Relaxed structures from a DFT study of O on N's site in ScAl7N8 (Cm)

They can include metastable forms and reference structures, such as a clean host or a free molecule. Learned potentials proposed many of the starting structures, and made any amorphous part.

A periodic cell (Al28N31OSc4, charge +1), relaxed in r2SCAN:
64
Lattice="-5.0116 6.3218 5.4805 5.0116 6.3218 -5.4805 -5.0257 6.3218 -5.484" pbc="T T T"
Al 0.015 11.051 -8.221
N -0.644 9.489 -7.43
Al -2.526 9.48 -7.326
Al -2.443 12.641 -7.3
N -0.529 12.642 -7.304
Al -2.525 15.803 -7.326
Al -0.112 6.321 -5.466
O 1.947 6.319 -5.47
Al -4.997 9.478 -5.462
N -3.041 9.481 -5.466
Sc -0.019 9.5 -5.493
N 2.057 9.469 -5.49
N -2.968 12.642 -5.484
Al -4.998 15.806 -5.462
N -3.042 15.803 -5.466
N -0.565 7.819 -4.496
Al -2.456 7.901 -4.533
N -5.62 7.965 -4.514
Al 2.556 7.963 -4.511
N -5.612 10.959 -4.498
Al -2.477 11.08 -4.541
N -0.596 11.16 -4.485
Al -2.478 14.204 -4.541
N -5.613 14.324 -4.498
N -5.621 17.319 -4.514
N -3.086 4.724 -2.733
Al 0.027 4.76 -2.728
N 1.936 4.765 -2.735
Al -4.995 7.911 -2.741
N -3.085 7.916 -2.733
Al 0.027 7.879 -2.728
N 1.936 7.875 -2.734
Al -4.994 11.03 -2.744
N -3.085 11.048 -2.713
Al 0.021 11.08 -2.729
N -3.086 14.236 -2.714
Al -4.995 14.255 -2.744
N -0.633 6.32 -1.942
N -5.655 9.473 -1.949
Al -7.448 12.642 -1.85
Al -2.51 12.642 -1.892
N -0.646 12.642 -1.905
Al -2.436 3.165 -1.832
N -0.522 3.162 -1.826
Al -2.517 6.32 -1.847
Al -2.437 9.475 -1.831
N -0.522 9.478 -1.827
N -5.522 12.642 -1.839
Al -4.989 6.32 0.029
N -3.033 6.32 0.013
Sc -0.017 6.32 0
Sc -5.03 9.463 -0.012
N -2.955 9.494 -0.009
Sc -9.962 12.641 -0.009
N -7.894 12.641 -0.007
Al -2.468 4.726 0.941
Al -2.468 7.915 0.941
Al -7.469 11.06 0.948
N -5.608 7.802 0.996
Al -2.456 11.002 0.967
N -5.578 11.144 0.984
N -3.08 4.756 2.756
Al -4.991 7.882 2.751
N -3.081 7.885 2.755

A periodic cell (Al28N31OSc4, charge -1), relaxed in r2SCAN:
64
Lattice="-5.0116 6.3218 5.4805 5.0116 6.3218 -5.4805 -5.0257 6.3218 -5.484" pbc="T T T"
Al 0.014 11.045 -8.211
Al -2.517 9.492 -7.365
N -0.637 9.482 -7.424
Al -2.431 12.656 -7.351
N -0.514 12.658 -7.314
Sc 4.907 6.378 -5.451
Sc 0.019 9.442 -5.487
Al -4.927 9.542 -5.451
N -2.992 9.505 -5.506
N 2.092 9.465 -5.453
N -2.916 12.645 -5.509
Sc -4.988 12.652 -5.486
Al -5.021 15.79 -5.473
N -3.084 15.782 -5.46
Al -2.426 11.081 -4.569
N -0.604 7.768 -4.515
Al -2.513 7.892 -4.542
Al 2.739 7.904 -4.517
N -5.596 11.005 -4.492
N -0.548 11.141 -4.521
Al -2.458 14.21 -4.538
N -5.593 14.3 -4.497
N -5.571 17.277 -4.502
N -5.417 8.125 -4.418
N 1.921 4.766 -2.769
Al 0.054 7.868 -2.765
N -3.054 11.022 -2.794
N -3.104 4.704 -2.677
Al 0.004 4.755 -2.734
N -3.035 7.902 -2.7
N 1.963 7.914 -2.722
Al -4.929 7.963 -2.673
Al -4.972 11.06 -2.726
Al 0.028 11.069 -2.746
Al -5.007 14.236 -2.74
N -3.092 14.204 -2.703
N -0.638 12.621 -1.953
N -0.609 6.322 -1.931
N -5.632 9.515 -1.881
N -0.506 9.467 -1.855
Al -7.538 12.649 -1.853
N -5.653 12.662 -1.894
Al -2.434 3.128 -1.793
N -0.516 3.156 -1.804
Al -2.492 6.305 -1.829
Al -7.523 9.491 -1.817
Al -2.414 9.479 -1.833
Al -2.543 12.598 -1.784
O -3.598 11.955 -0.353
Al -4.977 6.334 0.023
N -3.027 6.309 0.021
N -2.857 9.444 0.003
Sc -4.932 9.563 0.028
Al -5.271 12.548 -0.025
N -7.983 12.641 -0.007
Al -2.445 7.896 0.942
Al -2.449 11.14 0.885
Al -2.451 4.721 0.951
N -5.586 7.843 0.966
Al -7.593 11.047 0.967
N -5.748 11.11 1.054
Al -5.009 7.881 2.74
N -3.108 7.9 2.738
N -3.085 4.741 2.753

A periodic cell (Al28N31OSc4, charge -3), relaxed in r2SCAN:
64
Lattice="-5.0116 6.3218 5.4805 5.0116 6.3218 -5.4805 -5.0257 6.3218 -5.484" pbc="T T T"
Al 0.019 10.989 -8.175
N -0.622 9.433 -7.362
Al -2.431 12.617 -7.374
Al -2.509 9.459 -7.322
N -0.523 12.617 -7.314
Al -2.521 15.778 -7.335
O 1.318 7.353 -5.874
Sc 0.15 9.258 -5.462
N -3.047 9.474 -5.478
N 2.229 9.588 -5.463
N -2.869 12.619 -5.514
N -3.065 15.751 -5.498
Sc 4.848 6.283 -5.442
Al -4.985 9.503 -5.435
Sc -4.936 12.619 -5.448
Al -5.001 15.735 -5.445
Al 2.616 7.864 -4.628
Al -2.4 11.038 -4.554
Al -2.393 14.206 -4.568
Al -2.552 7.849 -4.53
N -5.517 8.049 -4.452
N -0.52 11.064 -4.541
N -5.565 14.246 -4.455
N -0.721 7.721 -4.422
N -5.54 10.994 -4.436
N -5.527 17.178 -4.447
N 1.932 4.725 -2.753
N 1.927 7.865 -2.78
N -3.026 14.24 -2.794
N -3.107 4.714 -2.675
Al 0.012 4.739 -2.727
Al 0.003 7.838 -2.739
Al -4.979 7.917 -2.697
N -3.09 7.89 -2.683
N -3.028 11.03 -2.745
Al 0.017 11.059 -2.75
Al -4.945 14.196 -2.688
Al -4.944 11.046 -2.644
N -0.64 12.625 -1.963
N -0.613 6.291 -1.875
N -5.654 9.462 -1.902
N -5.655 12.624 -1.876
Al -2.408 3.149 -1.821
N -0.497 3.141 -1.811
Al -2.502 6.298 -1.809
N -0.501 9.449 -1.829
Al -2.412 9.461 -1.815
Al -7.523 12.621 -1.805
Al -2.591 12.638 -1.648
Al -4.965 6.292 0.029
N -3.015 6.3 0.039
N -2.803 9.35 0.002
Sc -4.882 9.65 0.001
Al -5.027 12.514 -0.007
N -8.055 12.611 0.001
Al -2.452 11.077 0.813
N -5.527 7.831 0.945
Al -2.401 4.758 0.983
Al -2.42 7.854 0.977
Al -7.606 11.043 0.957
N -5.783 11.118 1.092
Al -4.992 7.865 2.732
N -3.09 4.732 2.763
N -3.087 7.872 2.766

A periodic cell (Al28N31OSc4, charge -3, atomic moments summing to 0.8 μB), relaxed in r2SCAN:
64
Lattice="-5.0116 6.3218 5.4805 5.0116 6.3218 -5.4805 -5.0257 6.3218 -5.484" pbc="T T T"
Al 0.037 10.983 -8.154
Al -2.431 12.61 -7.408
Al -2.496 9.449 -7.303
N -0.605 9.417 -7.347
N -0.517 12.616 -7.312
Al -2.521 15.789 -7.327
O 1.339 7.292 -5.879
Sc 0.154 9.273 -5.454
Al -5.003 9.487 -5.452
N -3.062 9.467 -5.467
N 2.221 9.557 -5.454
Sc -4.933 12.618 -5.466
N -2.866 12.621 -5.529
N -3.04 15.76 -5.485
Al -4.979 15.734 -5.438
Al 2.576 7.798 -4.57
Al -2.412 11.038 -4.565
Al -2.395 14.195 -4.57
Al -2.576 7.858 -4.519
N -5.55 8.027 -4.479
N -5.556 10.991 -4.466
N -0.528 11.065 -4.545
N -5.563 14.241 -4.458
N -0.737 7.749 -4.414
N -5.489 17.147 -4.411
N -3.061 11.038 -2.764
Al 0.029 11.066 -2.759
N -3.014 14.221 -2.794
N -3.083 4.712 -2.668
Al 0.03 4.741 -2.725
N 1.933 4.686 -2.71
Al -4.989 7.909 -2.717
N -3.097 7.911 -2.671
Al -0.013 7.857 -2.722
N 1.899 7.897 -2.733
Al -4.969 11.037 -2.691
Al -4.931 14.18 -2.682
N -0.578 12.657 -2.028
N -0.62 6.297 -1.886
N -5.652 9.463 -1.919
N -5.649 12.599 -1.856
Al -2.408 3.133 -1.816
N -0.502 3.14 -1.828
Al -2.507 6.31 -1.808
Al -2.42 9.511 -1.786
N -0.51 9.467 -1.815
Al -7.534 12.618 -1.804
Al -2.504 12.602 -1.695
Al -4.968 6.293 0.024
N -3.016 6.309 0.042
N -2.853 9.4 0.029
Sc -4.92 9.615 0
N -8.066 12.612 0.007
Al -5.097 12.591 0.019
Sc -0.217 12.559 0.023
Al -2.388 11.13 0.845
N -5.529 7.837 0.929
Al -2.411 4.749 0.969
Al -2.42 7.878 0.972
Al -7.596 11.054 0.963
N -5.745 11.144 1.071
Al -4.957 7.886 2.709
N -3.081 4.73 2.754
N -3.058 7.875 2.763

A periodic cell (Al28N31OSc4, charge -2, atomic moments summing to 0.4 μB), relaxed in r2SCAN:
64
Lattice="-5.0116 6.3218 5.4805 5.0116 6.3218 -5.4805 -5.0257 6.3218 -5.484" pbc="T T T"
Al 0.05 10.985 -8.161
N -0.616 9.43 -7.357
Al -2.429 12.612 -7.362
Al -2.507 9.454 -7.308
N -0.519 12.611 -7.315
Al -2.52 15.78 -7.339
O 1.374 7.231 -5.83
Sc 0.133 9.307 -5.456
N -3.066 9.477 -5.469
N 2.204 9.568 -5.466
Sc -4.953 12.611 -5.46
N -2.883 12.621 -5.51
N -3.025 15.759 -5.492
Al -5.004 9.491 -5.446
Al -4.959 15.725 -5.446
Al 2.583 7.874 -4.591
Al -2.42 11.044 -4.55
Al -2.402 14.196 -4.562
Al -2.565 7.872 -4.524
N -5.558 8.012 -4.48
N -0.537 11.078 -4.53
N -5.571 14.247 -4.47
N -0.73 7.769 -4.427
N -5.558 10.982 -4.449
N -5.474 17.151 -4.428
N 1.92 7.865 -2.766
N -3.035 14.238 -2.785
N -3.072 4.715 -2.685
Al 0.034 4.746 -2.729
N 1.95 4.715 -2.744
Al -4.989 7.905 -2.713
N -3.098 7.9 -2.685
Al -0.002 7.853 -2.734
Al -4.964 11.038 -2.67
N -3.047 11.038 -2.735
Al 0.012 11.064 -2.743
Al -4.952 14.201 -2.705
N -0.644 12.639 -1.956
N -0.61 6.298 -1.893
N -5.656 9.455 -1.927
N -5.65 12.623 -1.873
Al -2.406 3.149 -1.824
N -0.498 3.146 -1.825
Al -2.498 6.306 -1.814
Al -2.422 9.473 -1.802
N -0.506 9.458 -1.814
Al -7.528 12.622 -1.817
Al -2.575 12.637 -1.701
Al -4.968 6.295 0.027
N -3.017 6.302 0.034
N -2.845 9.377 0.019
Sc -4.919 9.6 -0.012
N -8.033 12.615 0.004
Al -5.139 12.613 -0.011
Sc -0.139 12.574 0.035
N -5.536 7.827 0.95
Al -2.353 11.026 0.88
Al -2.416 4.751 0.974
Al -2.428 7.859 0.973
Al -7.561 11.05 0.957
N -5.7 11.161 1.052
Al -4.985 7.872 2.732
N -3.095 4.733 2.76
N -3.082 7.873 2.766

A periodic cell (Al28N31OSc4, atomic moments summing to 0.5 μB), relaxed in r2SCAN:
64
Lattice="-5.0116 6.3218 5.4805 5.0116 6.3218 -5.4805 -5.0257 6.3218 -5.484" pbc="T T T"
Al 0.016 11.04 -8.219
Al -2.518 9.48 -7.35
N -0.637 9.478 -7.427
Al -2.435 12.643 -7.34
N -0.518 12.646 -7.31
Al -2.524 15.81 -7.308
N 2.086 9.447 -5.465
Al -4.934 9.531 -5.469
N -2.999 9.491 -5.494
Sc 0.003 9.455 -5.488
N -2.938 12.637 -5.504
Al -5.001 15.794 -5.469
N -3.057 15.788 -5.463
Sc 4.942 6.366 -5.441
Al -2.45 11.071 -4.563
N -0.591 7.776 -4.514
Al -2.49 7.885 -4.543
Al 2.716 7.969 -4.465
N -5.609 10.993 -4.511
N -0.571 11.14 -4.499
Al -2.474 14.199 -4.542
N -5.613 14.311 -4.502
N -5.608 17.276 -4.506
N -5.459 8.109 -4.438
N 1.926 4.755 -2.757
Al 0.035 7.87 -2.755
Al -5.001 11.036 -2.751
N -3.087 11.016 -2.769
N -3.091 4.707 -2.708
Al 0.015 4.751 -2.741
Al -4.939 7.94 -2.689
N -3.046 7.903 -2.712
N 1.947 7.9 -2.723
Al 0.021 11.07 -2.73
Al -5.01 14.235 -2.745
N -3.098 14.211 -2.718
N -0.621 6.314 -1.946
N -5.649 9.494 -1.911
N -5.597 12.637 -1.868
Al -2.545 12.598 -1.885
N -0.664 12.625 -1.925
Al -2.437 3.135 -1.815
N -0.521 3.155 -1.82
Al -2.503 6.304 -1.838
Al -2.431 9.471 -1.83
N -0.52 9.467 -1.838
Al -7.503 12.64 -1.84
O -3.334 12.321 -0.201
Al -4.982 6.312 0.025
N -3.031 6.309 0.015
Sc 0.013 6.332 -0.014
Sc -5.013 9.477 0.017
N -2.937 9.469 -0.004
N -7.979 12.635 -0.003
Al -5.16 12.585 -0.02
Al -2.464 4.722 0.941
Al -2.467 7.904 0.937
Al -2.463 11.056 0.922
N -5.607 7.794 0.992
Al -7.532 11.056 0.952
N -5.66 11.123 1.002
N -3.096 7.885 2.745
N -3.086 4.747 2.752
Al -5.002 7.871 2.755

A periodic cell (Al28N31OSc4, charge +1), relaxed in r2SCAN:
64
Lattice="-5.0116 6.3218 5.4805 5.0116 6.3218 -5.4805 -5.0257 6.3218 -5.484" pbc="T T T"
Al 0.019 11.027 -8.21
N -0.642 9.471 -7.418
Al -2.525 9.473 -7.312
Al -2.424 12.635 -7.289
N -0.511 12.635 -7.294
Al -2.524 15.798 -7.312
N -2.967 6.313 -5.475
Al 0.028 6.312 -5.453
N 1.977 6.313 -5.453
Sc 4.997 6.312 -5.468
N -3.039 9.474 -5.455
Sc -0.023 9.471 -5.478
N 2.053 9.473 -5.466
N -2.985 12.634 -5.477
N -3.038 15.794 -5.456
Al -4.988 9.475 -5.439
Al -4.988 15.794 -5.439
N -0.597 7.788 -4.476
Al -2.48 7.877 -4.539
Al 2.542 7.905 -4.527
N -5.614 7.993 -4.482
N -5.6 10.984 -4.497
Al -2.477 11.07 -4.526
N -0.591 11.146 -4.486
Al -2.477 14.198 -4.526
N -5.6 14.285 -4.497
N -5.613 17.276 -4.482
Al 0.037 4.704 -2.761
Al 0.034 7.923 -2.761
N -3.071 4.718 -2.717
N 1.919 4.764 -2.701
Al -4.992 7.921 -2.729
N -3.071 7.908 -2.717
N 1.918 7.863 -2.7
Al -4.993 11.042 -2.726
N -3.085 11.039 -2.715
Al 0.022 11.075 -2.724
Al -4.993 14.228 -2.725
N -3.085 14.23 -2.715
O -0.669 6.313 -1.987
N -5.654 9.476 -1.937
N -0.633 12.635 -1.925
Al -2.45 3.144 -1.809
N -0.529 3.172 -1.806
Al -2.607 6.313 -1.846
Al -2.451 9.482 -1.809
N -0.531 9.454 -1.805
Al -7.466 12.635 -1.818
N -5.547 12.635 -1.815
Al -2.516 12.635 -1.833
Al -4.98 6.312 0.045
N -3.002 6.312 0.012
Sc -0.021 6.313 -0.012
Sc -5.035 9.475 0.003
N -2.959 9.474 0.015
Al -7.492 11.07 0.941
Al -2.466 4.71 0.96
N -5.602 7.8 0.995
Al -2.466 7.915 0.96
Al -2.469 11.042 0.953
N -5.609 11.159 1.004
N -3.081 4.744 2.765
Al -4.989 7.873 2.758
N -3.081 7.882 2.765

A periodic cell (Al28N31OSc4, charge -1), relaxed in r2SCAN:
64
Lattice="-5.0116 6.3218 5.4805 5.0116 6.3218 -5.4805 -5.0257 6.3218 -5.484" pbc="T T T"
Al -0.083 11.014 -8.229
N -0.665 9.451 -7.397
Al -2.535 9.468 -7.305
N -0.573 12.641 -7.312
Al -2.569 12.71 -7.323
N -2.933 6.328 -5.477
N 1.995 6.34 -5.459
Al -4.968 9.499 -5.461
Sc 0.002 9.46 -5.462
N 2.086 9.518 -5.51
N -2.929 12.639 -5.452
Al -4.988 15.788 -5.478
N -3.022 15.812 -5.487
Al 0.04 6.336 -5.405
N -3.015 9.468 -5.441
Al -0.052 12.642 -5.446
Al 2.619 7.963 -4.589
Al -2.442 7.874 -4.489
N -5.543 7.997 -4.519
N -5.561 11.002 -4.495
Al -2.473 11.074 -4.527
N -0.592 11.135 -4.489
Al -2.484 14.213 -4.532
N -5.615 14.298 -4.506
N -5.642 17.276 -4.521
N -0.554 7.801 -4.394
N -3.23 4.665 -2.793
N 2.13 8.02 -2.809
Al 0.009 4.739 -2.685
N 1.929 4.74 -2.718
Al -5.018 7.925 -2.729
N -3.08 7.873 -2.688
N -3.06 11.041 -2.712
Al -4.957 11.072 -2.743
Al 0.049 11.088 -2.742
Al -4.991 14.235 -2.741
N -3.084 14.24 -2.721
Al 0.229 7.905 -2.635
Al -7.46 9.545 -1.859
N -5.583 9.519 -1.917
N -0.621 12.633 -1.939
N -0.491 3.075 -1.83
Al -2.419 3.195 -1.848
Al -2.759 6.214 -1.8
Al -2.424 9.466 -1.817
N -0.512 9.534 -1.823
Al -2.504 12.644 -1.844
Al -7.435 12.657 -1.821
N -5.522 12.651 -1.791
O -1.148 5.572 -1.622
Sc 0.005 6.38 -0.171
Sc -5.029 9.5 0.03
N -2.962 9.479 0.006
Sc -10.022 12.628 -0.01
N -3.137 6.338 0.06
Al -2.424 4.76 0.921
Al -2.479 7.907 0.946
Al -2.479 11.05 0.941
N -5.62 7.819 0.995
Al -7.507 11.075 0.952
N -5.617 11.179 1.042
N -3.045 4.789 2.749
Al -4.971 7.853 2.743
N -3.066 7.88 2.76

A periodic cell (Al28N31OSc4, charge -3), relaxed in r2SCAN:
64
Lattice="-5.0116 6.3218 5.4805 5.0116 6.3218 -5.4805 -5.0257 6.3218 -5.484" pbc="T T T"
Al -0.08 11.064 -8.233
N -0.627 9.462 -7.399
Al -2.506 9.436 -7.341
Al -2.667 12.632 -7.322
N -0.648 12.654 -7.313
N 1.985 6.334 -5.458
Al -4.963 9.489 -5.457
N -3.007 9.481 -5.467
Sc 0.011 9.478 -5.467
N 2.08 9.509 -5.486
Al -0.041 12.652 -5.486
Al -4.978 15.804 -5.479
N -3.017 15.829 -5.479
Al 0.033 6.333 -5.389
N -2.962 12.661 -5.435
N -5.619 17.303 -4.552
Al -2.474 7.898 -4.524
N -5.614 8.001 -4.498
Al 2.552 7.953 -4.544
Al -2.49 11.098 -4.532
N -0.604 11.154 -4.504
Al -2.491 14.221 -4.519
N -5.56 14.322 -4.49
N -0.594 7.814 -4.44
N -5.542 10.985 -4.449
N 2.037 4.653 -2.789
N -3.242 4.79 -2.825
N -3.175 7.942 -2.77
N 1.978 7.971 -2.758
Al 0.062 11.095 -2.762
Al -5.063 7.921 -2.718
Al -4.945 11.055 -2.717
N -3.046 11.052 -2.698
Al -4.935 14.257 -2.737
N -3.036 14.301 -2.694
Al 0.092 4.81 -2.572
Al 0 7.798 -2.604
N -0.609 12.627 -1.953
Al -7.517 9.514 -1.86
N -5.632 9.512 -1.891
Al -7.411 12.641 -1.851
N -0.364 2.985 -1.825
Al -2.288 3.397 -1.803
Al -2.491 6.386 -1.792
Al -2.395 9.428 -1.829
N -0.481 9.571 -1.83
N -5.498 12.648 -1.784
Al -2.492 12.679 -1.848
O -1.337 5.074 -1.4
Sc -0.086 6.333 -0.238
Sc 0.009 0.019 -0.016
N -2.964 9.477 -0.022
N -7.949 12.666 -0.038
N -3.142 6.35 0.063
Sc -5.04 9.522 0.059
Al -2.403 4.767 0.885
Al -2.419 7.906 0.888
Al -2.452 11.031 0.909
N -5.616 7.818 0.979
Al -7.513 11.11 0.96
N -5.617 11.198 1.106
N -3.037 4.781 2.727
Al -4.921 7.819 2.71
N -3.012 7.845 2.715

A periodic cell (Al28N31OSc4, charge -2, atomic moments summing to 0.5 μB), relaxed in r2SCAN:
64
Lattice="-5.0116 6.3218 5.4805 5.0116 6.3218 -5.4805 -5.0257 6.3218 -5.484" pbc="T T T"
Al -0.092 11.037 -8.236
N -0.652 9.458 -7.398
Al -2.527 9.449 -7.324
N -0.607 12.649 -7.311
Al -2.6 12.664 -7.32
N 1.988 6.339 -5.458
Al -4.964 9.491 -5.454
N -3.013 9.477 -5.451
Sc 0.015 9.479 -5.473
N 2.093 9.516 -5.495
Al -0.048 12.652 -5.463
Al -4.985 15.797 -5.479
N -3.02 15.824 -5.485
Al 0.035 6.338 -5.4
N -2.956 12.658 -5.45
Al 2.583 7.957 -4.56
Al -2.457 7.889 -4.516
N -5.58 7.999 -4.497
N -5.551 10.993 -4.467
Al -2.486 11.093 -4.533
N -0.601 11.148 -4.5
Al -2.492 14.222 -4.522
N -5.579 14.316 -4.491
N -5.633 17.293 -4.542
N -0.576 7.819 -4.433
N -3.254 4.732 -2.82
N 1.996 4.697 -2.757
N 2.038 7.984 -2.773
Al 0.056 11.094 -2.755
Al -5.031 7.922 -2.719
N -3.108 7.896 -2.727
N -3.053 11.048 -2.705
Al -4.95 11.064 -2.729
Al -4.955 14.251 -2.735
N -3.051 14.286 -2.7
Al 0.061 4.796 -2.619
Al 0.1 7.85 -2.633
Al -7.49 9.524 -1.859
N -5.605 9.511 -1.902
N -0.614 12.629 -1.947
N -0.402 3.018 -1.826
Al -2.324 3.33 -1.822
Al -2.65 6.277 -1.794
Al -2.403 9.451 -1.823
N -0.493 9.557 -1.831
Al -7.42 12.648 -1.841
N -5.507 12.649 -1.787
Al -2.497 12.67 -1.847
O -1.287 5.207 -1.479
Sc -0.064 6.352 -0.222
N -2.962 9.479 -0.01
N -7.948 12.661 -0.023
N -3.141 6.349 0.063
Sc -5.036 9.516 0.052
Al -2.409 4.764 0.905
Al -2.439 7.91 0.917
Al -2.465 11.043 0.92
N -5.62 7.821 0.986
Al -7.514 11.096 0.952
N -5.619 11.197 1.083
N -3.04 4.781 2.736
Al -4.941 7.831 2.724
N -3.035 7.859 2.732
Sc -5.001 6.327 5.467

A periodic cell (Al28N31OSc4, atomic moments summing to 0.5 μB), relaxed in r2SCAN:
64
Lattice="-5.0116 6.3218 5.4805 5.0116 6.3218 -5.4805 -5.0257 6.3218 -5.484" pbc="T T T"
Al 0.011 11.026 -8.225
N -0.633 9.457 -7.443
Al -2.514 9.463 -7.33
Al -2.443 12.612 -7.293
N -0.519 12.636 -7.311
Al -2.523 15.795 -7.297
N -2.954 6.31 -5.464
N 1.985 6.315 -5.456
Al -4.987 9.543 -5.492
N -3.02 9.469 -5.468
Sc -0.028 9.475 -5.503
N 2.042 9.474 -5.469
N -2.931 12.641 -5.466
Al 0.032 6.309 -5.415
Al -4.981 15.779 -5.444
N -3.024 15.805 -5.441
N -0.595 7.811 -4.486
Al -2.481 7.887 -4.539
Al 2.549 7.912 -4.53
N -5.609 8.026 -4.497
Al -2.473 11.066 -4.533
N -0.586 11.143 -4.489
Al -2.473 14.198 -4.524
N -5.593 14.271 -4.525
N -5.591 17.282 -4.51
N -5.635 10.967 -4.437
Al 0.017 7.948 -2.759
Al -5 14.205 -2.754
N -3.083 4.723 -2.702
N 1.98 4.736 -2.744
Al -5.012 7.938 -2.736
N -3.105 7.927 -2.731
N 1.91 7.864 -2.7
Al -4.999 11.039 -2.703
N -3.088 11.038 -2.718
Al 0.02 11.071 -2.725
N -3.098 14.217 -2.722
Al 0.07 4.727 -2.583
O -0.775 6.462 -2.021
N -5.655 9.477 -1.896
N -0.637 12.618 -1.93
Al -2.46 3.128 -1.818
N -0.567 3.074 -1.837
Al -2.626 6.34 -1.848
Al -2.459 9.481 -1.815
N -0.537 9.475 -1.812
Al -7.459 12.626 -1.81
N -5.545 12.628 -1.785
Al -2.52 12.633 -1.837
Sc 0.017 6.202 -0.079
Sc -0.008 0.014 0.007
Al -4.994 6.312 0.028
N -3.027 6.307 0.009
N -2.955 9.469 0.006
Sc -5.033 9.501 0.051
Al -2.445 7.898 0.942
Al -2.449 11.037 0.936
Al -2.479 4.712 0.965
N -5.596 7.795 0.985
Al -7.468 11.078 0.976
N -5.581 11.176 1.105
Al -4.985 7.844 2.742
N -3.087 4.738 2.777
N -3.07 7.863 2.755

A periodic cell (Al28N31OSc4, charge +1), relaxed in r2SCAN:
64
Lattice="-5.0116 6.3218 5.4805 5.0116 6.3218 -5.4805 -5.0257 6.3218 -5.484" pbc="T T T"
Al 0.031 11.027 -8.23
N -0.635 9.478 -7.427
Al -2.518 9.466 -7.337
Al -2.449 12.623 -7.314
N -0.528 12.639 -7.339
Al -2.52 15.802 -7.328
Al 0.041 6.309 -5.464
N 2.019 6.322 -5.464
Sc 4.995 6.332 -5.479
Al -4.978 9.528 -5.486
N -3.057 9.454 -5.467
Sc 0.005 9.485 -5.498
N 2.092 9.468 -5.484
N -2.957 12.629 -5.495
Al -4.984 15.794 -5.469
N -3.031 15.796 -5.475
Al -2.437 7.873 -4.551
N -0.56 7.805 -4.507
Al 2.471 7.916 -4.533
O -5.639 8.035 -4.471
N -5.604 10.951 -4.496
Al -2.47 11.068 -4.543
N -0.588 11.147 -4.505
Al -2.47 14.196 -4.547
N -5.604 14.315 -4.501
N -5.592 17.301 -4.518
N -3.091 7.902 -2.757
N -3.075 4.711 -2.732
N 1.941 4.74 -2.733
Al 0.032 4.75 -2.742
Al -4.975 7.92 -2.687
Al 0.034 7.873 -2.736
N 1.954 7.878 -2.729
Al -4.981 11.043 -2.737
N -3.074 11.041 -2.731
Al 0.033 11.068 -2.742
Al -4.988 14.234 -2.741
N -3.077 14.224 -2.732
N -5.647 9.471 -1.963
Al -2.506 6.305 -1.855
N -0.623 6.312 -1.945
Al -2.503 12.634 -1.857
N -0.612 12.631 -1.924
Al -2.436 3.144 -1.841
N -0.517 3.134 -1.819
Al -2.435 9.475 -1.837
N -0.518 9.469 -1.835
Al -7.459 12.634 -1.834
N -5.537 12.633 -1.826
Al -4.982 6.314 0.016
N -3.028 6.312 0.001
Sc -0.006 6.32 -0.003
Sc -5.027 9.476 -0.008
N -2.952 9.474 -0.016
N -7.992 12.641 -0.006
Al -2.462 4.726 0.942
Al -2.462 7.909 0.934
Al -2.457 11.027 0.937
Al -7.483 11.069 0.935
N -5.597 7.798 0.979
N -5.597 11.152 0.979
N -3.072 4.747 2.75
Al -4.97 7.865 2.732
N -3.068 7.875 2.747

A periodic cell (Al28N31OSc4, charge -1), relaxed in r2SCAN:
64
Lattice="-5.0116 6.3218 5.4805 5.0116 6.3218 -5.4805 -5.0257 6.3218 -5.484" pbc="T T T"
O -1.11 13.713 -9.509
Al 0.046 11.053 -8.25
N -0.571 9.469 -7.5
Al -2.435 9.523 -7.411
Al -2.418 12.667 -7.323
Al -2.539 15.791 -7.326
N -0.486 12.594 -7.217
N -2.759 9.626 -5.559
Sc -4.992 6.518 -5.453
Al -4.741 9.421 -5.542
N 2.026 9.416 -5.47
Sc -0.12 9.51 -5.504
N -2.938 12.671 -5.486
Al -4.978 15.823 -5.468
N -3.023 15.804 -5.471
Al -2.582 7.938 -4.608
N -0.62 7.808 -4.509
Al 2.291 7.83 -4.476
N -5.564 10.864 -4.549
Al -2.387 11.15 -4.54
Al -2.444 14.223 -4.549
N -5.577 14.3 -4.536
N -5.56 17.327 -4.542
N -0.522 11.197 -4.437
Al 0.045 4.78 -2.772
N 1.965 4.79 -2.772
Al -4.98 11.006 -2.783
Al -4.952 14.226 -2.778
N -3.064 4.719 -2.731
Al -5.012 7.867 -2.728
N -3.092 7.905 -2.725
Al -0.06 7.898 -2.722
N -3.071 11.051 -2.75
Al 0.052 11.1 -2.69
N -3.05 14.232 -2.742
N 1.803 7.902 -2.64
N -5.656 9.448 -1.978
N -0.503 3.201 -1.877
N -0.644 6.31 -1.947
Al -7.448 12.639 -1.858
N -5.542 12.625 -1.891
N -0.623 12.667 -1.902
Al -2.423 3.151 -1.812
Al -2.514 6.305 -1.849
Al -2.448 9.488 -1.841
N -0.551 9.506 -1.82
Al -2.515 12.643 -1.842
N -2.975 6.294 0.026
Sc 0.01 6.276 -0.022
Sc -5.01 9.484 -0.026
N -2.935 9.484 -0.01
N -7.916 12.613 -0.039
Al -5.06 12.636 -0.018
N -3.134 12.609 -0.037
Al -4.92 6.321 0.065
Al -2.435 4.655 0.93
Al -2.432 7.912 0.924
Al -7.483 11.072 0.931
Al -2.422 11.087 0.902
N -5.565 7.821 0.99
N -5.605 11.144 0.961
N -3.051 4.744 2.747
N -3.045 7.903 2.736
Al -4.961 7.906 2.763
